Relaxed point defects in S16CH4 (P-4)

Each is one defect in a periodic cell, named by the atoms that it adds and removes. Nearby atoms may have rearranged, and its site needn't be the most stable one. Unless it was free, the lattice is the bulk crystal's, which may come from another functional.

P in place of one S atom (C3H12PS47, charge -1), loosely relaxed in r2SCAN+rVV10:
63
Lattice="10.4728 0 0 0 10.4728 0 0 0 12.938" pbc="T T T"
P 1.215 7.526 0.493
H 0.911 0.222 0.601
H 9.623 0.454 0.619
S 1.714 4.044 0.604
S 8.307 6.725 0.8
S 8.977 3.453 0.951
S 2.331 5.897 1.26
S 9.936 7.711 1.648
S 7.93 4.99 1.807
S 0.322 3.296 1.892
S 2.913 9.921 2.422
S 7.394 0.569 2.498
S 4.578 2.35 2.54
S 5.739 8.141 2.514
S 3.128 1.222 3.444
S 3.932 8.459 3.431
S 6.356 2.017 3.507
S 7.151 9.259 3.487
H 0.121 0.836 3.623
H 10.207 9.573 3.67
C 10.415 10.454 4.278
H 9.561 0.188 4.925
H 0.822 10.272 4.897
S 1.259 7.146 5.035
S 9.158 3.243 5.113
S 1.957 3.91 5.069
S 8.512 6.495 5.108
S 2.354 5.702 5.987
S 0.468 2.938 6.089
S 8.108 4.727 6.061
S 10.017 7.445 6.119
S 7.474 0.413 6.791
S 4.66 2.199 6.8
S 2.969 9.795 6.789
S 5.784 8.002 6.871
S 3.203 1.115 7.755
S 6.445 1.899 7.757
S 3.995 8.349 7.814
S 7.242 9.102 7.8
H 0.139 0.322 8.012
H 10.264 9.084 8.398
C 0.002 10.069 8.817
S 9.183 3.338 9.187
S 2.016 3.929 9.163
H 0.91 10.021 9.42
H 9.644 10.388 9.448
S 8.628 6.599 9.562
S 0.511 2.886 10.104
S 8.103 4.768 10.196
S 1.622 7.105 10.167
S 2.746 5.418 10.376
S 7.564 0.703 11.026
S 4.702 2.414 11.028
S 3.109 9.95 11.132
S 5.967 8.231 11.198
S 0.103 6.99 11.533
S 3.266 1.325 12
S 6.486 2.146 12
S 7.426 9.403 12.039
S 4.226 8.605 12.203
H 10.392 10.06 12.199
H 0.15 1.344 12.381
C 0.032 0.402 12.917

P in place of one S atom (C3H12PS47, charge +1), loosely relaxed in r2SCAN+rVV10:
63
Lattice="10.4728 0 0 0 10.4728 0 0 0 12.938" pbc="T T T"
C 10.44 10.338 0.168
S 0.972 6.737 0.441
S 9.605 3.628 0.646
H 9.591 0.09 0.817
S 2.371 3.938 0.842
S 8.224 6.734 0.821
H 0.851 10.137 0.776
S 2.484 5.849 1.559
S 0.748 3.007 1.712
P 10.01 6.968 1.933
S 8.745 5.068 1.953
S 7.456 0.574 2.513
S 3 10.069 2.477
S 4.736 2.453 2.641
S 5.714 8.173 2.597
S 3.234 1.355 3.509
S 3.932 8.576 3.517
S 7.202 9.263 3.495
H 0.172 0.845 3.595
S 6.509 2.048 3.57
H 10.259 9.582 3.61
C 10.452 10.456 4.236
H 9.583 0.181 4.866
H 0.847 10.268 4.871
S 9.208 3.273 5.003
S 1.965 4.061 5.042
S 8.407 6.512 5.064
S 1.197 7.282 5.128
S 0.504 3.005 6.013
S 8.072 4.69 5.954
S 2.294 5.816 6.046
S 9.875 7.517 6.091
S 7.476 0.489 6.8
S 2.951 9.993 6.779
S 4.709 2.375 6.859
S 5.716 8.11 6.855
S 3.225 1.295 7.768
S 6.491 1.982 7.795
S 3.929 8.5 7.781
S 7.185 9.189 7.793
H 0.183 0.895 7.984
H 10.267 9.632 7.966
C 10.461 0.021 8.608
H 9.591 0.207 9.241
H 0.857 10.293 9.238
S 8.426 6.441 9.449
S 1.208 7.212 9.418
S 9.2 3.2 9.539
S 1.97 3.964 9.451
S 2.331 5.769 10.352
S 9.9 7.498 10.402
S 0.526 2.954 10.5
S 8.11 4.68 10.451
S 2.951 9.962 11.104
S 7.507 0.468 11.21
S 4.748 2.324 11.156
S 5.698 8.085 11.273
S 3.253 1.267 12.079
S 6.5 1.971 12.162
S 3.889 8.483 12.16
S 7.128 9.198 12.229
H 0.159 0.718 12.452
H 10.216 9.471 12.481

P in place of one S atom (C3H12PS47, atomic moments summing to 0.6 μB), relaxed in r2SCAN+rVV10:
63
Lattice="10.4728 0 0 0 10.4728 0 0 0 12.938" pbc="T T T"
P 1.217 7.518 0.529
H 0.905 0.21 0.601
H 9.615 0.436 0.617
S 1.684 4.049 0.57
S 8.304 6.655 0.757
S 8.962 3.411 0.96
S 2.359 5.869 1.223
S 9.878 7.701 1.604
S 7.92 4.953 1.812
S 0.32 3.276 1.877
S 2.932 9.962 2.412
S 7.402 0.597 2.505
S 4.59 2.379 2.532
S 5.753 8.17 2.515
S 3.137 1.255 3.438
S 3.939 8.486 3.417
S 6.36 2.045 3.512
S 7.159 9.288 3.496
H 0.133 0.85 3.612
H 10.218 9.585 3.662
C 10.428 10.468 4.268
H 9.575 0.202 4.917
H 0.837 10.285 4.885
S 1.262 7.162 5.035
S 9.148 3.251 5.109
S 1.948 3.924 5.072
S 8.5 6.514 5.092
S 8.098 4.745 6.044
S 2.342 5.714 5.994
S 0.458 2.945 6.082
S 10.005 7.473 6.093
S 7.469 0.456 6.801
S 4.635 2.22 6.801
S 5.769 8.044 6.844
S 2.952 9.814 6.76
S 3.187 1.119 7.754
S 6.412 1.919 7.772
S 3.975 8.368 7.786
S 7.198 9.158 7.805
H 0.125 0.284 8.032
H 10.277 9.053 8.45
C 0.001 10.048 8.854
S 1.994 3.933 9.133
S 9.218 3.265 9.206
S 8.54 6.519 9.459
H 0.913 10.024 9.453
H 9.64 10.366 9.482
S 0.505 2.923 10.157
S 8.071 4.78 10.159
S 1.768 7.073 10.201
S 2.841 5.347 10.346
S 7.553 0.691 11.028
S 4.689 2.39 10.999
S 3.099 9.944 11.167
S 5.943 8.24 11.251
S 0.301 6.964 11.624
S 3.245 1.338 11.994
S 6.467 2.14 11.988
S 7.429 9.402 12.059
H 10.386 10.029 12.204
S 4.227 8.642 12.278
H 0.14 1.314 12.368
C 0.025 0.378 12.915
